Relaxed structures: amorphous Ge30Se48Te22

A learned potential made each cell by melting and quenching, and DFT then relaxed it at 0 K.

A cell of the glass, with its volume free (Ge30Se48Te22), relaxed in r2SCAN+rVV10:
100
Lattice="14.8112 0 0 0 14.8112 0 0 0 14.8112" pbc="T T T"
Se 3.514 4.473 0.134
Ge 1.338 5.217 0.635
Se 9.763 11.308 0.693
Ge 7.852 3.211 0.817
Ge 10.619 13.533 0.835
Se 14.657 10.208 0.85
Se 12.966 13.967 1.153
Te 5.968 1.509 1.379
Te 12.732 6.726 1.4
Se 10.103 2.671 1.455
Se 2.334 1.794 1.755
Te 7.025 5.474 1.822
Te 4.275 7.558 1.771
Se 6.068 12.368 2.023
Ge 4.13 3.437 2.257
Ge 8.391 12.127 2.497
Se 3.29 9.768 2.552
Se 9.31 14.323 2.625
Te 11.594 8.951 2.803
Te 0.815 5.912 3.058
Se 2.212 12.856 3.136
Te 7.226 8.892 3.495
Ge 5.303 10.642 3.461
Ge 2.301 0.407 3.606
Se 10.306 5.748 3.569
Ge 10.016 3.371 3.72
Te 3.34 5.263 4.076
Te 13.049 12.251 4.39
Se 8.684 10.816 4.453
Se 0.303 1.079 4.682
Se 11.68 2.206 4.934
Se 8.087 2.66 4.933
Se 12.583 8.412 5.081
Se 4.098 0.296 5.179
Ge 3.185 12.894 5.307
Ge 11.613 6.279 5.489
Se 13.561 4.939 5.771
Se 4.828 11.264 5.756
Ge 14.546 13.888 5.773
Ge 9.79 1.589 6.242
Se 9.454 14.041 6.166
Te 1.389 8.18 6.471
Se 12.098 11.344 6.571
Te 5.587 7.669 6.834
Se 1.446 12.658 6.923
Te 5.3 3.282 7.195
Se 9.981 6.038 7.212
Se 13.172 0.134 7.435
Ge 14.798 6.203 7.365
Ge 11.36 13.402 7.442
Se 7.818 10.79 8.034
Se 0.99 4.183 8.062
Te 6.535 5.536 8.21
Ge 3.385 8.212 8.196
Se 12.31 3.267 8.748
Te 9.987 2.274 8.766
Se 13.161 7.27 8.816
Ge 11.489 5.498 8.948
Se 6.838 14.526 8.898
Se 3.759 10.436 9.129
Ge 8.222 12.687 9.445
Se 14.526 10.319 9.503
Te 4.245 2.589 9.625
Ge 2.486 4.467 9.885
Te 10.773 13.057 9.914
Ge 8.257 9.818 10.139
Ge 1.776 11.01 10.298
Te 3.277 6.877 10.409
Se 10.545 9.19 10.356
Se 1.72 13.456 10.47
Ge 13.896 13.584 10.485
Se 7.262 7.772 10.774
Ge 14.686 8.15 10.949
Te 7.472 0.894 11.049
Se 10.522 5.308 11.087
Ge 9.529 7.408 11.538
Se 7.825 11.677 11.582
Se 1.555 3.736 11.913
Te 14.002 1.043 12.033
Ge 14.615 5.396 12.279
Se 4.83 12.487 12.304
Se 2.028 10.173 12.526
Se 13.23 12.051 12.543
Se 12.845 8.62 12.604
Ge 2.857 13.757 12.633
Se 6.576 4.903 12.716
Ge 5.82 14.635 12.763
Se 3.771 1.091 12.972
Se 8.329 3.46 13.288
Se 10.447 14.553 13.497
Ge 12.795 14.256 13.591
Se 1.316 7.039 13.792
Ge 0.439 11.456 13.758
Te 9.603 7.396 14.111
Te 5.314 8.438 14.061
Ge 7.125 6.65 14.28
Ge 14.105 8.167 14.53
Se 1.462 13.438 14.524
Te 14.002 4.036 14.594
Se 7.267 14.574 14.618

A cell of the glass, with its volume free (Ge30Se48Te22), relaxed in r2SCAN+rVV10:
100
Lattice="14.6914 0 0 0 14.6914 0 0 0 14.6914" pbc="T T T"
Se 13.013 3.187 0.014
Ge 0.719 2.382 0.394
Te 6.087 14.21 0.502
Se 2.025 4.291 0.875
Te 10.475 6.076 0.938
Ge 12.951 5.408 1.144
Se 10.907 10.428 1.074
Se 2.61 13.167 1.284
Se 14.673 10.162 1.529
Te 10.701 0.181 1.593
Te 6.774 11.81 1.68
Ge 12.609 1.818 2.038
Se 7.501 4.708 2.13
Ge 10.391 8.352 2.198
Se 8.003 8.63 2.17
Se 0.208 1.101 2.323
Ge 12.628 10.647 2.702
Ge 1.499 11.616 2.7
Se 4.64 7.062 2.829
Ge 5.49 0.426 2.858
Se 4.152 2.413 2.871
Ge 6.984 6.756 3.21
Se 3.019 9.842 3.186
Se 13.646 5.233 3.389
Ge 6.212 3.378 3.61
Se 12.887 12.821 3.655
Te 8.327 12.742 3.751
Se 7.444 1.377 3.869
Ge 12.472 3.252 4.052
Te 11.923 8.692 4.278
Se 4.337 13.6 4.291
Se 0.306 12.413 4.632
Se 1.94 4.98 4.805
Se 10.36 3.89 4.971
Ge 3.905 6.296 4.963
Ge 6.222 12.548 5.339
Ge 3.812 9.937 5.427
Se 6.143 10.179 5.43
Se 7.516 6.615 5.497
Se 10.433 0.097 5.625
Te 14.041 1.951 5.661
Te 5.801 4.683 5.976
Te 3.858 2.046 6.624
Ge 9.903 2.203 6.633
Se 3.469 7.916 6.643
Se 2.68 11.643 6.612
Se 12.826 5.604 7.111
Se 10.986 11.259 7.068
Se 7.592 2.211 7.202
Te 2.203 4.299 7.23
Te 13.456 10.706 7.184
Se 6.254 13.353 7.604
Ge 11.069 13.588 7.592
Ge 13.109 3.294 7.679
Te 0.109 6.636 8.336
Ge 4.225 12.294 8.365
Se 11.071 2.594 8.624
Se 8.886 5.492 8.782
Te 13.363 14.158 8.758
Se 11.123 8.414 9.136
Ge 7.45 3.645 9.162
Se 9.519 14.169 9.279
Te 4.048 1.678 9.39
Se 5.297 4.511 9.439
Se 4.433 10.214 9.458
Te 2.611 13.998 9.487
Se 14.442 2.884 9.592
Se 8.252 10.711 9.749
Te 14.167 11.159 9.86
Ge 14.375 5.096 10.45
Ge 9.266 8.786 10.6
Ge 11.501 14.235 10.643
Ge 8.057 6.663 10.659
Se 8.041 2.09 10.842
Te 5.497 7.016 11.042
Ge 6.164 10.845 10.988
Ge 12.185 7.813 11.167
Se 12.249 5.422 11.403
Te 14.602 8.761 11.366
Se 1.559 4.657 11.846
Se 5.808 12.919 11.836
Te 11.326 11.968 11.861
Se 11.737 1.403 12.12
Se 8.763 5.552 12.643
Se 6.317 9.078 12.58
Se 1.246 11.805 12.647
Ge 7.564 3.473 12.693
Se 10.524 8.664 12.668
Te 8.899 13.177 12.748
Se 1.591 1.074 13.339
Te 5.075 3.597 13.398
Ge 10.101 0.634 13.709
Ge 13.694 11.172 13.672
Ge 5.586 6.222 13.76
Ge 1.465 5.904 13.891
Te 3.24 7.692 13.947
Ge 1.023 13.553 14.206
Se 8.794 2.472 14.492
Se 14.083 6.963 14.469
Se 13.459 13.456 14.676

A cell of the glass, with its volume free (Ge30Se48Te22), relaxed in r2SCAN+rVV10:
100
Lattice="14.6412 0 0 0 14.6412 0 0 0 14.6412" pbc="T T T"
Ge 10.113 10.467 0.216
Te 13.14 13.244 0.753
Ge 3.347 6.999 0.855
Se 6.309 1.491 1.047
Ge 8.696 1.284 1.11
Se 13.828 4.745 1.235
Se 8.123 9.854 1.407
Ge 8.598 7.509 1.497
Se 5.113 8.439 1.484
Se 10.927 7.055 1.593
Se 1.332 7.979 1.637
Te 12.278 10.537 1.565
Ge 14.263 2.448 1.703
Se 9.59 13.861 1.765
Se 3.133 4.866 1.893
Se 0.651 12.959 2.056
Ge 6.879 3.958 2.192
Te 5.535 12.186 2.268
Ge 0.997 5.753 2.395
Se 1.799 1.878 2.547
Se 9.33 2.938 2.804
Ge 5.637 1.02 3.409
Se 13.034 1.46 3.492
Se 7.694 6.633 3.548
Ge 0.398 0.18 3.568
Te 3.917 13.619 3.954
Se 5.515 3.294 4.132
Te 2.426 10.895 4.392
Se 9.709 9.567 4.462
Se 7.481 0.034 4.632
Se 0.313 5.583 4.622
Se 13.307 8.749 4.772
Se 4.016 7.163 4.892
Se 11.784 12.458 4.879
Ge 8.895 1.839 5.023
Ge 9.372 7.363 5.168
Te 11.465 5.848 5.624
Ge 11.683 10.189 5.67
Ge 4.048 9.323 5.907
Te 6.363 10.553 5.935
Se 0.516 14.414 5.909
Ge 2.236 5.959 5.999
Ge 0.699 9.029 6.146
Se 7.827 3.626 6.204
Se 10.881 1.347 6.259
Ge 1.539 12.297 6.454
Te 3.03 3.494 6.576
Ge 10.919 13.627 6.751
Ge 9.547 4.987 7.139
Se 8.703 12.864 7.133
Se 13.566 3.519 7.291
Se 8.286 7.021 7.281
Se 0.106 10.863 7.651
Se 3.35 13.214 7.721
Se 11.035 9.712 7.894
Ge 4.93 11.441 7.949
Te 1.136 7.053 8.024
Ge 1.105 3.083 8.274
Se 3.653 9.417 8.278
Se 12.336 13.572 8.67
Te 4.966 5.144 8.78
Se 0.939 0.856 9.096
Te 6.242 2.78 9.359
Ge 12.614 4.024 9.39
Se 10.173 4.176 9.39
Ge 11.68 11.411 9.425
Ge 8.494 13.096 9.464
Se 9.073 0.738 9.99
Te 5.996 12.682 10.001
Se 13.057 6.274 10.065
Te 7.347 8.739 10.269
Se 1.398 4.185 10.376
Ge 10.527 6.492 10.606
Te 6.837 6.104 10.714
Se 9.627 11.443 10.665
Se 13.155 10.534 11.041
Ge 0.487 2.076 11.1
Se 12.724 2.468 11.198
Te 2.324 11.132 11.493
Te 0.004 12.584 11.468
Te 3.733 0.238 11.622
Te 5.585 2.236 11.965
Ge 9.29 0.423 12.33
Te 6.066 10.033 12.38
Ge 13.587 5.4 12.503
Se 11.259 13.808 12.845
Se 10.973 5.32 12.857
Se 10.049 9.077 12.92
Se 7.631 13.564 13.144
Te 1.508 0.943 13.201
Se 3.93 6.632 13.227
Se 13.673 7.723 13.494
Se 9.363 2.38 13.719
Ge 11.423 7.436 13.927
Ge 5.84 7.914 13.901
Se 7.687 6.391 14.237
Te 2.451 10.789 14.21
Ge 9.605 12.791 14.255
Se 13.477 1.417 14.411
Te 4.346 12.833 14.526

A cell of the glass, with its volume free (Ge30Se48Te22), relaxed in r2SCAN+rVV10:
100
Lattice="14.7746 0 0 0 14.7746 0 0 0 14.7746" pbc="T T T"
Ge 6.803 3.151 0.137
Ge 6.011 14.003 0.121
Ge 3.666 9.537 0.462
Se 13.9 11.323 0.461
Ge 12.273 9.588 0.646
Se 11.507 0.312 1.406
Ge 9.178 0.587 1.409
Se 8.149 13.135 1.416
Ge 8.653 5.77 1.538
Te 1.103 14.368 1.525
Se 10.801 4.783 1.572
Se 1.851 8.505 1.573
Te 3.385 4.908 1.735
Se 10.834 11.081 1.853
Se 9.198 8.009 2.001
Se 13.161 7.88 2.055
Se 5.188 9.863 2.265
Se 0.873 2.056 2.37
Se 5.185 13.438 2.495
Ge 6.691 3.063 2.677
Ge 11.15 6.826 2.811
Ge 2.935 13.396 3.184
Te 1.083 5.1 3.342
Se 7.196 5.25 3.341
Se 8.405 1.548 3.412
Ge 3.135 9.477 3.351
Ge 11.783 0.047 3.791
Se 1.886 11.395 4.008
Se 13.558 13.243 4.037
Se 4.831 2.603 4.113
Te 12.306 2.499 4.593
Ge 0.287 1.46 4.687
Se 11.398 9.905 4.871
Se 3.631 7.855 4.985
Se 2.918 0.117 5.142
Se 10.732 6.483 5.084
Se 0.036 8.551 5.116
Se 7.837 8.423 5.296
Te 9.967 13.717 5.339
Ge 12.016 12.11 5.482
Te 1.488 3.724 5.67
Te 6.429 10.459 5.886
Ge 5.963 2.034 6.179
Se 8.082 3.127 6.515
Ge 1.942 8.576 6.485
Ge 13.061 9.41 6.491
Se 6.393 14.481 6.625
Te 1.265 13.914 6.834
Te 12.741 5.607 6.88
Te 12.225 1.821 7.269
Se 2.549 10.694 7.42
Se 13.197 11.575 7.503
Ge 8.274 11.856 7.467
Ge 8.295 8.264 7.624
Se 5.433 5.958 7.653
Se 4.371 2.376 7.909
Ge 0.023 1.941 8.059
Ge 7.487 4.776 8.076
Se 12.471 7.83 8.148
Se 9.692 10.017 8.281
Se 9.303 6.271 8.409
Se 2.242 7.218 8.42
Ge 5.023 0.168 8.535
Ge 6.08 9.109 8.513
Te 14.688 4.723 8.926
Ge 3.568 9.17 8.911
Te 2.895 13.611 9.119
Se 6.295 11.56 9.165
Se 13.664 0.716 9.965
Ge 5.525 5.807 10.039
Se 6.936 3.952 10.278
Se 6.133 0.234 10.686
Se 6.629 7.851 10.837
Te 14.284 8.492 10.85
Te 9.671 12.498 10.826
Se 3.361 9.986 11.136
Ge 7.066 12.837 11.138
Te 13.125 4.635 11.195
Se 3.536 5.956 11.278
Se 1.859 2.723 11.437
Te 12.818 10.733 11.436
Te 0.317 12.37 11.546
Ge 14.272 2.34 11.558
Ge 4.465 8.081 11.924
Te 10.794 13.643 13.034
Te 5.047 2.707 13.126
Se 0.556 8.421 13.228
Se 6.198 11.971 13.193
Te 10.957 8.585 13.39
Te 8.469 9.972 13.579
Ge 0.734 10.794 13.569
Ge 1.589 2.61 13.816
Se 14.092 1.818 13.878
Se 8.621 1.723 14.218
Se 5.09 8.014 14.153
Se 7.5 5.347 14.297
Se 2.926 11.558 14.272
Se 1.864 4.916 14.521
Te 3.418 0.946 14.678
Ge 9.705 11.934 14.725

A cell of the glass, with its volume free (Ge30Se48Te22), relaxed in r2SCAN+rVV10:
100
Lattice="14.5841 0 0 0 14.5841 0 0 0 14.5841" pbc="T T T"
Se 13.034 5.306 0.074
Ge 2.46 9.108 0.069
Te 9.391 4.375 0.343
Se 13.302 9.267 0.515
Se 12.719 1.873 0.747
Se 13.092 12.757 0.737
Te 8.244 7.923 0.831
Se 5.302 5.284 1.051
Se 2.22 11.092 1.29
Se 1.761 7.314 1.434
Ge 7.865 10.435 1.425
Se 5.737 2.284 1.583
Se 10.045 11.36 1.739
Te 1.843 3.614 1.75
Te 5.891 14.348 2.023
Ge 7.964 2.999 2.054
Ge 6.716 6.576 2.418
Ge 13.597 5.83 2.496
Ge 10.37 5.258 2.586
Se 11.491 7.289 2.602
Ge 11.436 1.659 2.74
Se 9.128 1.103 2.929
Se 6.085 11.054 2.885
Ge 0.807 10.193 3.171
Ge 3.196 13.777 3.16
Se 11.984 3.822 3.701
Te 8.134 4.904 4.021
Te 2.282 5.178 3.966
Se 5.259 7.538 4.001
Se 12.449 14.48 3.965
Se 0.648 12.563 4.224
Se 2.763 1.361 4.295
Se 8.855 8.914 4.422
Ge 6.54 9.453 4.603
Se 2.744 9.619 4.739
Se 8.958 12.698 5.1
Te 5.012 3.8 5.432
Se 12.124 10.406 5.362
Se 4.341 12.926 5.394
Se 0.812 3.766 5.518
Se 14.446 7.543 5.655
Ge 2.22 11.653 5.699
Ge 10.812 14.081 5.659
Ge 9.808 10.596 5.843
Ge 3.979 0.635 6.178
Te 10.65 6.592 6.225
Se 6.166 1.628 6.315
Se 10.072 1.587 6.5
Ge 12.456 8.412 6.683
Se 5.838 10.313 6.683
Ge 14.401 5.485 6.832
Se 3.506 7.123 7.203
Se 12.114 4.873 7.402
Ge 5.265 5.582 7.409
Se 7.42 6.643 7.538
Se 11.864 13.181 7.611
Se 1.61 11.576 7.977
Ge 7.247 8.997 8.094
Se 9.417 10.025 8.103
Te 0.738 13.978 8.107
Ge 11.137 0.712 8.441
Te 3.045 0.785 8.586
Se 13.048 2.059 8.93
Te 12.991 8.732 9.215
Se 8.612 4.185 9.336
Te 0.677 5.106 9.255
Se 4.684 4.468 9.537
Ge 2.849 6.585 9.524
Se 9.509 0.252 10.094
Te 11.484 6.58 10.11
Te 6.08 12.11 10.079
Te 3.102 9.172 10.57
Te 6.851 9.521 10.609
Ge 6.76 4.51 10.819
Ge 9.155 2.446 10.893
Ge 12.965 2.009 11.322
Te 3.618 12.051 11.335
Se 0.101 11.199 11.941
Se 0.003 7.261 12.019
Se 13.131 14.322 11.952
Se 7.094 2.523 12.131
Se 11.048 3.158 12.168
Se 7.072 6.457 12.162
Te 2.469 1.527 12.27
Se 10.999 11.286 12.395
Te 10.525 7.576 12.47
Ge 1.308 9.195 12.462
Te 0.369 3.22 12.617
Se 3.391 5.402 12.66
Ge 5.109 6.593 13.604
Ge 12.833 7.445 13.643
Ge 13.015 11.092 13.625
Se 7.407 11.426 13.858
Se 9.734 14.521 13.99
Ge 9.647 12.169 14.132
Te 4.683 13.329 14.085
Ge 12.105 14.532 14.087
Se 4.836 8.883 14.203
Te 2.071 14.157 14.258
Ge 1.351 5.478 14.361

A cell of the glass, with its volume free (Ge30Se48Te22), relaxed in r2SCAN+rVV10:
100
Lattice="14.6459 0 0 0 14.6459 0 0 0 14.6459" pbc="T T T"
Se 10.061 3.638 0.039
Se 5.711 8.525 0.191
Te 2.33 13.537 0.272
Ge 5.423 6.187 0.537
Se 6.55 1.963 0.598
Ge 8.063 8.766 0.589
Se 9.639 14.326 0.931
Se 13.162 0.688 0.961
Se 5.912 12.76 1.337
Ge 8.177 3.529 1.436
Ge 11.96 4.276 1.521
Ge 2.77 3.743 1.566
Se 3.292 6.062 1.621
Se 11.553 9.161 1.639
Ge 7.434 14.618 1.633
Te 3.05 10.178 2.065
Se 6.928 5.44 2.183
Ge 0.508 9.671 2.303
Te 0.36 14.374 2.294
Se 0.687 3.877 2.78
Se 3.855 2.086 2.949
Se 10.886 6.033 2.898
Te 8.215 8.741 3.191
Te 9.225 11.284 3.301
Te 12.374 1.89 3.52
Te 13.291 11.412 3.545
Ge 6.822 12.323 3.503
Ge 1.579 1.854 3.632
Se 8.673 2.777 3.618
Te 14.561 7.512 3.816
Se 7.259 14.601 4.037
Te 4.188 9.407 4.408
Ge 9.942 4.608 4.465
Te 10.943 14.39 4.64
Se 2.147 13.054 4.764
Se 5.246 11.595 5.181
Ge 13.433 9.369 5.261
Se 11.651 3.422 5.642
Ge 14.594 12.481 5.648
Se 8.547 6.145 5.667
Se 1.208 1.914 5.994
Se 11.34 8.539 5.987
Te 13.988 5.417 6.278
Se 8.231 10.924 6.384
Ge 2.502 14.621 6.514
Te 4.781 4.546 6.598
Ge 12.619 13.837 6.566
Se 4.81 0.42 6.763
Se 8.098 2.501 6.803
Se 0.281 10.384 6.813
Ge 7.33 4.718 7.108
Ge 10.291 10.215 7.363
Te 1.099 7.288 7.455
Se 5.697 8.337 7.558
Ge 4.603 2.388 8.119
Se 12.92 0.965 8.176
Ge 7.233 10.001 8.346
Te 11.803 12.103 8.346
Se 1.595 13.381 8.339
Te 12.108 5.121 8.375
Se 9.079 14.347 8.758
Ge 8.169 1.884 9.062
Se 2.468 2.519 9.207
Se 6.409 12.074 9.238
Se 7.787 5.555 9.306
Se 9.289 9.155 9.283
Ge 5.858 6.927 9.469
Ge 11.041 0.674 9.669
Te 12.387 7.446 9.736
Se 3.815 5.755 9.816
Ge 2.165 0.304 10.045
Se 6.039 2.271 10.018
Se 2.991 10.311 10.019
Te 0.473 7.301 10.178
Te 10.091 3.033 10.393
Ge 4.528 11.997 10.697
Se 4.107 14.275 11.183
Se 6.377 8.301 11.298
Se 10.512 11.937 11.474
Se 0.415 0.684 11.62
Ge 4.222 9.246 11.78
Ge 8.066 11.506 11.991
Te 11.365 14.203 12.084
Ge 3.552 5.757 12.175
Se 7.335 13.791 12.494
Te 1.314 4.501 12.598
Se 11.756 9.222 12.709
Se 4.941 11.189 12.921
Te 0.507 13.153 12.982
Se 2.832 7.846 13.062
Ge 14.076 8.162 13.136
Se 5.51 4.872 13.205
Ge 8.99 0.733 13.324
Te 2.412 2.443 14.004
Se 9.022 6.967 14.032
Se 12.963 6.096 14.331
Ge 11.225 7.684 14.492
Se 8.756 10.915 14.464
Se 0.263 10.005 14.588
Ge 11.347 11.001 14.554
